Relaxed structures from a DFT study of an ordered monolayer of the phosphonic acid C2H7O3P (R-PO(OH)2 → RPO3H* + ½ H2, R = ethyl) on bare W(110)

They can include metastable forms, forms that only their symmetry keeps from distorting, and reference structures, such as a clean host or a free molecule. Many lattices were held, and may come from another functional. Learned potentials proposed many of the starting structures, and made any amorphous part.

A slab (2 C, 6 H, 3 O, 1 P and 12 W atoms), relaxed in rev-vdW-DF2 with the first 6 atoms held:
24
Lattice="0.9126 5.1624 0 -3.6504 2.5812 0 0 0 30" pbc="T T F"
W -1.825 1.291 1
W -2.738 3.872 1
W 0 3.872 1
W 0 0 3.235
W -0.913 2.581 3.235
W -1.825 5.162 3.235
W -2.738 3.874 5.473
W -0.001 3.87 5.484
W -0.914 6.451 5.491
W -3.647 2.59 7.675
W -0.917 2.579 7.664
W -1.818 5.166 7.726
O -3.524 2.626 9.889
O -1.785 5.342 9.9
O -1.05 2.244 10.044
H -0.345 1.501 10.114
P -1.591 6.771 10.403
H -0.195 3.953 12.23
C -1.671 6.759 12.208
H -2.512 2.648 12.536
H -2.958 5.022 12.469
H -0.776 6.241 12.593
C -2.958 6.095 12.714
H 0.594 3.622 13.805

A slab (2 C, 6 H, 3 O, 1 P and 12 W atoms), relaxed in rev-vdW-DF2 with the first 6 atoms held:
24
Lattice="0.9126 5.1624 0 -3.6504 2.5812 0 0 0 30" pbc="T T F"
W -1.825 1.291 1
W -2.738 3.872 1
W 0 3.872 1
W 0 0 3.235
W -0.913 2.581 3.235
W -1.825 5.162 3.235
W -2.735 3.877 5.498
W -0.001 3.868 5.496
W -0.913 6.451 5.46
W -2.736 7.742 7.588
W -0.918 2.557 7.734
W -1.817 5.184 7.761
O -1.03 2.617 9.89
O -1.634 5.115 9.879
H -0.211 1.477 10.575
P -1.688 3.792 10.653
O -3.188 3.42 11.01
H 0.258 4.031 11.913
C -0.8 3.938 12.207
H -1.177 6.06 12.508
H -0.919 2.979 12.74
C -1.222 5.121 13.08
H -2.247 4.998 13.46
H -0.548 5.216 13.945

A slab (2 C, 6 H, 3 O, 1 P and 12 W atoms), relaxed in rev-vdW-DF2 with the first 6 atoms held:
24
Lattice="0.9126 5.1624 0 -3.6504 2.5812 0 0 0 30" pbc="T T F"
W -1.825 1.291 1
W -2.738 3.872 1
W 0 3.872 1
W 0 0 3.235
W -0.913 2.581 3.235
W -1.825 5.162 3.235
W -2.736 3.874 5.469
W -0.002 3.867 5.487
W -0.914 6.452 5.494
W -3.64 2.589 7.676
W -0.913 2.579 7.657
W -1.827 5.168 7.729
O -0.006 0.118 9.852
O -1.678 5.228 9.902
O -1.214 2.289 10.179
H -2.163 2.682 10.174
P -0.391 5.854 10.431
C -0.271 5.556 12.205
H -0.163 4.462 12.268
H -0.225 0.837 12.523
H -2.373 5.62 12.75
H -2.396 1.962 13.109
C -1.412 6.028 13.097
H -1.25 5.692 14.133

A slab (4 C, 12 H, 6 O, 2 P and 28 W atoms), relaxed in rev-vdW-DF2 with the first 14 atoms held:
52
Lattice="4.563 10.3248 0 -3.6504 2.5812 0 0 0 30" pbc="T T F"
W -1.825 1.291 1
W -2.738 3.872 1
W 0 3.872 1
W -0.913 6.453 1
W 1.825 6.453 1
W 0.913 9.034 1
W 3.65 9.034 1
W 0 0 3.235
W -0.913 2.581 3.235
W -1.825 5.162 3.235
W 0.913 5.162 3.235
W 0 7.744 3.235
W 2.738 7.744 3.235
W 1.825 10.325 3.235
W -1.826 1.292 5.5
W -2.738 3.873 5.491
W -0.002 3.873 5.479
W -0.91 6.457 5.5
W 1.827 6.457 5.494
W 0.914 9.035 5.456
W 3.649 9.032 5.484
W 2.738 7.747 7.609
W -0.913 2.571 7.73
W -1.822 5.17 7.667
W 0.896 5.156 7.679
W 1.809 10.306 7.685
W 4.554 10.314 7.687
W 0.019 7.763 7.757
O -1.062 2.503 9.91
O 0.895 5.025 9.883
O -0.178 7.639 9.9
O 0.922 12.781 9.895
H -0.627 4.997 10.132
O -1.567 5.41 10.075
O 2.119 10.594 10.116
H 3.07 10.204 10.151
P -2.34 1.857 10.438
P -1.458 6.994 10.419
H 1.697 6.707 12.119
C -2.378 1.98 12.239
H -2.898 4.103 12.203
C -1.464 7.156 12.215
H -0.227 8.946 12.326
H -1.186 3.781 12.514
H -1.592 1.321 12.646
H 1.216 4.192 12.577
C 2.415 6.039 12.622
H -0.682 6.498 12.63
H 1.216 11.88 12.556
C -2.205 3.424 12.724
H 2.308 6.162 13.71
H -2.382 3.497 13.808

A slab (4 C, 12 H, 6 O, 2 P and 28 W atoms), relaxed in rev-vdW-DF2 with the first 14 atoms held:
52
Lattice="4.563 10.3248 0 -3.6504 2.5812 0 0 0 30" pbc="T T F"
W -1.825 1.291 1
W -2.738 3.872 1
W 0 3.872 1
W -0.913 6.453 1
W 1.825 6.453 1
W 0.913 9.034 1
W 3.65 9.034 1
W 0 0 3.235
W -0.913 2.581 3.235
W -1.825 5.162 3.235
W 0.913 5.162 3.235
W 0 7.744 3.235
W 2.738 7.744 3.235
W 1.825 10.325 3.235
W -2.737 3.866 5.46
W -0.001 3.871 5.48
W -0.911 6.456 5.501
W 1.824 6.456 5.493
W 0.913 9.038 5.461
W 3.654 9.038 5.507
W 2.734 11.611 5.506
W -0.91 2.592 7.6
W 2.736 7.741 7.603
W -1.834 5.154 7.675
W 0.9 5.153 7.689
W 0.011 7.75 7.75
W 1.789 10.303 7.748
W -3.619 2.614 7.766
O -0.109 0.241 9.868
O 0.912 5.019 9.9
O -0.169 7.648 9.906
O 1.894 10.237 9.926
H -0.594 5.02 10.139
O -1.545 5.41 10.09
P -1.438 6.996 10.444
P 3.236 10.113 10.683
H 0.559 10.739 10.689
O 3.457 8.629 11.191
H -1.84 1.799 11.741
C 3.089 11.161 12.139
C -1.449 7.084 12.244
H 0.621 1.411 12.265
H 1.768 6.651 12.303
H -0.176 8.831 12.506
H 1.223 4.109 12.57
H -0.683 6.381 12.616
C 2.456 5.923 12.76
H 2.285 10.747 12.772
C -0.175 1.03 12.924
H -3.482 2.669 13.376
H -0.327 1.755 13.739
H 2.337 5.963 13.853

A slab (4 C, 12 H, 6 O, 2 P and 28 W atoms), relaxed in rev-vdW-DF2 with the first 14 atoms held:
52
Lattice="-9.1259 2.5812 0 -0.9126 -5.1624 0 0 0 30" pbc="T T F"
W -2.738 -3.872 1
W -9.126 -1.291 1
W -6.388 -1.291 1
W -3.65 -1.291 1
W -0.913 -1.291 1
W -7.301 1.291 1
W -4.563 1.291 1
W -7.301 -2.581 3.235
W -4.563 -2.581 3.235
W -1.825 -2.581 3.235
W -8.213 0 3.235
W -5.476 0 3.235
W -2.738 0 3.235
W 0 0 3.235
W -2.736 -3.875 5.509
W -9.133 -1.283 5.486
W -6.386 -1.286 5.475
W -3.633 -1.305 5.483
W -0.91 -1.296 5.498
W -7.317 1.302 5.476
W -4.561 1.289 5.479
W -5.46 -0.011 7.59
W -10.03 -2.579 7.701
W -7.301 -2.587 7.651
W -4.599 -2.578 7.712
W -1.831 -2.587 7.748
W -8.186 0.007 7.712
W -2.74 0.002 7.684
O -2.051 -2.625 9.92
O -7.858 0.132 9.871
O -7.389 -2.776 9.959
O -4.668 -2.739 9.952
O -8.978 2.472 9.952
O -2.436 0.271 10.093
H -6.451 -3.019 10.22
H -1.494 -0.108 10.154
P -3.322 -3.291 10.44
P -7.826 1.563 10.395
C -3.297 -3.234 12.247
C -7.764 1.494 12.197
H -9.163 -0.172 12.312
H -3.09 -2.188 12.529
H -0.793 -1.168 12.548
H -3.938 0.415 12.538
H -6.856 0.928 12.468
H -2.429 -3.832 12.578
H -5.434 -3.065 12.623
H -8.554 -2.64 12.576
C -9.018 0.819 12.768
C -4.598 -3.732 12.884
H -8.939 0.705 13.859
H -4.513 -3.754 13.981

A slab (2 C, 6 H, 3 O, 1 P and 16 W atoms), relaxed in rev-vdW-DF2 with the first 8 atoms held:
28
Lattice="3.6504 5.1624 0 -3.6504 2.5812 0 0 0 30" pbc="T T F"
W -1.825 1.291 1
W 0.913 1.291 1
W 0 3.872 1
W 2.738 3.872 1
W 0 0 3.235
W -0.913 2.581 3.235
W 1.825 2.581 3.235
W 0.913 5.162 3.235
W -1.826 1.293 5.463
W -2.737 3.866 5.466
W 0.007 3.881 5.514
W 2.73 3.862 5.516
W -3.633 2.594 7.612
W -0.921 2.57 7.609
W -1.85 5.109 7.766
W 0.94 5.209 7.77
O 1.745 2.638 9.94
O 1.094 5.114 9.858
P 1.088 3.823 10.689
H -1.074 4.063 10.662
O -0.394 3.44 11.098
H 0.301 6.917 11.208
H -0.528 0.713 11.545
C 3.324 4.868 11.94
C 2.007 4.12 12.209
H 2.176 3.14 12.689
H 1.35 4.699 12.879
H 0.249 7.553 12.873

A slab (2 C, 6 H, 3 O, 1 P and 16 W atoms), relaxed in rev-vdW-DF2 with the first 8 atoms held:
28
Lattice="3.6504 5.1624 0 -3.6504 2.5812 0 0 0 30" pbc="T T F"
W -1.825 1.291 1
W 0.913 1.291 1
W 0 3.872 1
W 2.738 3.872 1
W 0 0 3.235
W -0.913 2.581 3.235
W 1.825 2.581 3.235
W 0.913 5.162 3.235
W -1.824 1.294 5.46
W -2.737 3.87 5.483
W 0.004 3.875 5.509
W 2.737 3.871 5.5
W -3.648 2.579 7.602
W -0.926 2.562 7.683
W -1.833 5.141 7.686
W 0.926 5.19 7.76
O 1.71 2.539 9.885
O 0.894 4.982 9.903
O -0.736 2.95 10.189
H -1.415 3.722 10.196
P 0.733 3.572 10.46
H -0.498 6.475 12.023
C 0.987 3.646 12.243
H 2.267 5.411 12.257
H 0.968 2.609 12.621
C 2.312 4.355 12.566
H 0.13 4.172 12.697
H 2.524 4.311 13.645

A slab (2 C, 6 H, 3 O, 1 P and 16 W atoms), relaxed in rev-vdW-DF2 with the first 8 atoms held:
28
Lattice="5.4756 0 0 -1.8252 5.1624 0 0 0 30" pbc="T T F"
W 0.913 1.291 1
W 3.65 1.291 1
W 0 3.872 1
W 2.738 3.872 1
W 0 0 3.235
W 2.738 0 3.235
W -0.913 2.581 3.235
W 1.825 2.581 3.235
W 0.922 1.282 5.487
W 3.653 1.291 5.496
W -0.003 3.871 5.499
W 2.727 3.878 5.469
W 4.545 2.593 7.598
W 0.004 0.007 7.742
W 1.814 2.57 7.724
W 0.942 5.152 7.68
O 0.125 0.197 9.931
O 2.704 0.063 9.993
O 1.64 2.367 9.96
H 0.916 4.258 10.225
P 1.367 0.93 10.423
C 1.4 0.92 12.229
H 2.901 2.491 12.433
H 3.565 0.844 12.485
H 0.535 1.521 12.559
H -0.614 5.047 12.56
C 2.715 1.469 12.798
H 2.684 1.489 13.898
